Relaxed crystal structures

HfB12 (Fm-3m), relaxed in r2SCAN:
{"group": "Fm-3m", "cell": {"a": 7.373}, "sites": [["Hf", "4a", 0, 0, 0], ["B", "48i", 0.5, 0.1698, 0.1698]]}

CaHf2B6 (P6/mmm), relaxed in r2SCAN:
{"group": "P6/mmm", "cell": {"a": 3.163, "c": 11.006}, "sites": [["Ca", "1a", 0, 0, 0], ["Hf", "2e", 0, 0, 0.3433], ["B", "4h", "1/3", "2/3", 0.1874], ["B", "2d", "1/3", "2/3", 0.5]]}

KHf8B18 (P6/mmm), relaxed in r2SCAN:
{"group": "P6/mmm", "cell": {"a": 3.141, "c": 32.72}, "sites": [["K", "1a", 0, 0, 0], ["Hf", "2e", 0, 0, 0.128], ["Hf", "2e", 0, 0, 0.2345], ["Hf", "2e", 0, 0, 0.3408], ["Hf", "2e", 0, 0, 0.4469], ["B", "4h", "1/3", "2/3", 0.0769], ["B", "4h", "1/3", "2/3", 0.1813], ["B", "4h", "1/3", "2/3", 0.2876], ["B", "4h", "1/3", "2/3", 0.3938], ["B", "2d", "1/3", "2/3", 0.5]]}

CsHf3B9 (P-3m1), relaxed in r2SCAN:
{"group": "P-3m1", "cell": {"a": 5.421, "c": 18.311}, "sites": [["Cs", "2d", "1/3", "2/3", 0.1649], ["Hf", "2c", 0, 0, 0.4024], ["Hf", "2d", "1/3", "2/3", 0.4039], ["Hf", "2d", "1/3", "2/3", 0.5972], ["B", "12j", 0.3336, -0.0012, 0.3138], ["B", "6h", 0.3332, 0, 0.5]]}

CsHf3B9 (P6/mmm), relaxed in r2SCAN:
{"group": "P6/mmm", "cell": {"a": 5.465, "c": 12.545}, "sites": [["Cs", "2c", "1/3", "2/3", 0], ["Hf", "2e", 0, 0, 0.359], ["Hf", "4h", "1/3", "2/3", 0.3584], ["B", "6k", 0.3333, 0, 0.5], ["B", "12n", 0.333, 0, 0.2294]]}

RbHf3B9 (P6/mmm), relaxed in r2SCAN:
{"group": "P6/mmm", "cell": {"a": 5.441, "c": 12.255}, "sites": [["Rb", "2c", "1/3", "2/3", 0], ["Hf", "2e", 0, 0, 0.3553], ["Hf", "4h", "1/3", "2/3", 0.3553], ["B", "6k", 0.3333, 0, 0.5], ["B", "12n", 0.3333, 0, 0.2221]]}

CsHf12B27 (P-3m1), relaxed in r2SCAN:
{"group": "P-3m1", "cell": {"a": 5.429, "c": 39.517}, "sites": [["Cs", "2d", "1/3", "2/3", 0.0804], ["Hf", "2c", 0, 0, 0.1911], ["Hf", "2d", "1/3", "2/3", 0.1922], ["Hf", "2d", "1/3", "2/3", 0.8089], ["Hf", "2c", 0, 0, 0.2801], ["Hf", "2d", "1/3", "2/3", 0.28], ["Hf", "2d", "1/3", "2/3", 0.7199], ["Hf", "2c", 0, 0, 0.3679], ["Hf", "2d", "1/3", "2/3", 0.3679], ["Hf", "2d", "1/3", "2/3", 0.6321], ["Hf", "2c", 0, 0, 0.456], ["Hf", "2d", "1/3", "2/3", 0.456], ["Hf", "2d", "1/3", "2/3", 0.544], ["B", "12j", 0.3333, -0.0025, 0.1497], ["B", "12j", 0.3333, 0.0002, 0.2359], ["B", "12j", 0.3333, 0, 0.324], ["B", "12j", 0.3333, 0, 0.412], ["B", "6h", 0.3333, 0, 0.5]]}

RbHf12B27 (P6/mmm), relaxed in r2SCAN:
{"group": "P6/mmm", "cell": {"a": 5.435, "c": 33.151}, "sites": [["Rb", "2c", "1/3", "2/3", 0], ["Hf", "2e", 0, 0, 0.1324], ["Hf", "4h", "1/3", "2/3", 0.1324], ["Hf", "2e", 0, 0, 0.238], ["Hf", "4h", "1/3", "2/3", 0.238], ["Hf", "2e", 0, 0, 0.3426], ["Hf", "4h", "1/3", "2/3", 0.3426], ["Hf", "2e", 0, 0, 0.4476], ["Hf", "4h", "1/3", "2/3", 0.4476], ["B", "12n", 0.3332, 0, 0.0826], ["B", "12n", 0.3333, 0, 0.1853], ["B", "12n", 0.3333, 0, 0.2903], ["B", "12n", 0.3333, 0, 0.3951], ["B", "6k", 0.3333, 0, 0.5]]}

CsHf12B27 (P6/mmm), relaxed in r2SCAN:
{"group": "P6/mmm", "cell": {"a": 5.443, "c": 33.435}, "sites": [["Cs", "2c", "1/3", "2/3", 0], ["Hf", "2e", 0, 0, 0.1358], ["Hf", "4h", "1/3", "2/3", 0.1356], ["Hf", "2e", 0, 0, 0.2405], ["Hf", "4h", "1/3", "2/3", 0.2405], ["Hf", "2e", 0, 0, 0.344], ["Hf", "4h", "1/3", "2/3", 0.3441], ["Hf", "2e", 0, 0, 0.4482], ["Hf", "4h", "1/3", "2/3", 0.4481], ["B", "12n", 0.333, 0, 0.0865], ["B", "12n", 0.3334, 0, 0.1883], ["B", "12n", 0.3333, 0, 0.2922], ["B", "12n", 0.3333, 0, 0.3961], ["B", "6k", 0.3333, 0, 0.5]]}

CsHf2B6 (Pbcm), relaxed in r2SCAN:
{"group": "Pbcm", "cell": {"a": 17.863, "b": 6.263, "c": 5.434}, "sites": [["Cs", "4d", 0.1552, 0.4734, 0.25], ["Hf", "4d", 0.4003, 0.3756, 0.25], ["Hf", "4d", 0.4015, 0.8758, 0.25], ["B", "8e", 0.3075, 0.3748, 0.5838], ["B", "8e", 0.3107, 0.8737, 0.5821], ["B", "8e", 0.4999, 0.375, 0.5834]]}

RbHf2B6 (Pbcm), relaxed in r2SCAN:
{"group": "Pbcm", "cell": {"a": 16.996, "b": 6.264, "c": 5.43}, "sites": [["Rb", "4d", 0.1438, 0.466, 0.25], ["Hf", "4d", 0.3955, 0.3753, 0.25], ["Hf", "4d", 0.3963, 0.8757, 0.25], ["B", "8e", 0.2978, 0.3748, 0.5838], ["B", "8e", 0.3009, 0.8739, 0.5825], ["B", "8e", 0.4999, 0.375, 0.5834]]}

CsHf3Ta2B12 (Pbcm), relaxed in r2SCAN:
{"group": "Pbcm", "cell": {"a": 28.228, "b": 6.189, "c": 5.363}, "sites": [["Cs", "4d", 0.0969, 0.4768, 0.25], ["Ta", "4d", 0.2556, 0.375, 0.25], ["Ta", "4d", 0.2562, 0.8755, 0.25], ["Hf", "4d", 0.3755, 0.3749, 0.25], ["Hf", "4d", 0.3755, 0.8751, 0.25], ["Hf", "4d", 0.5, 0.375, 0.25], ["B", "8e", 0.1968, 0.3754, 0.5838], ["B", "8e", 0.1982, 0.8736, 0.5823], ["B", "8e", 0.3141, 0.3749, 0.5832], ["B", "8e", 0.3142, 0.875, 0.5833], ["B", "8e", 0.4379, 0.375, 0.5832], ["B", "8e", 0.4379, 0.875, 0.5832]]}
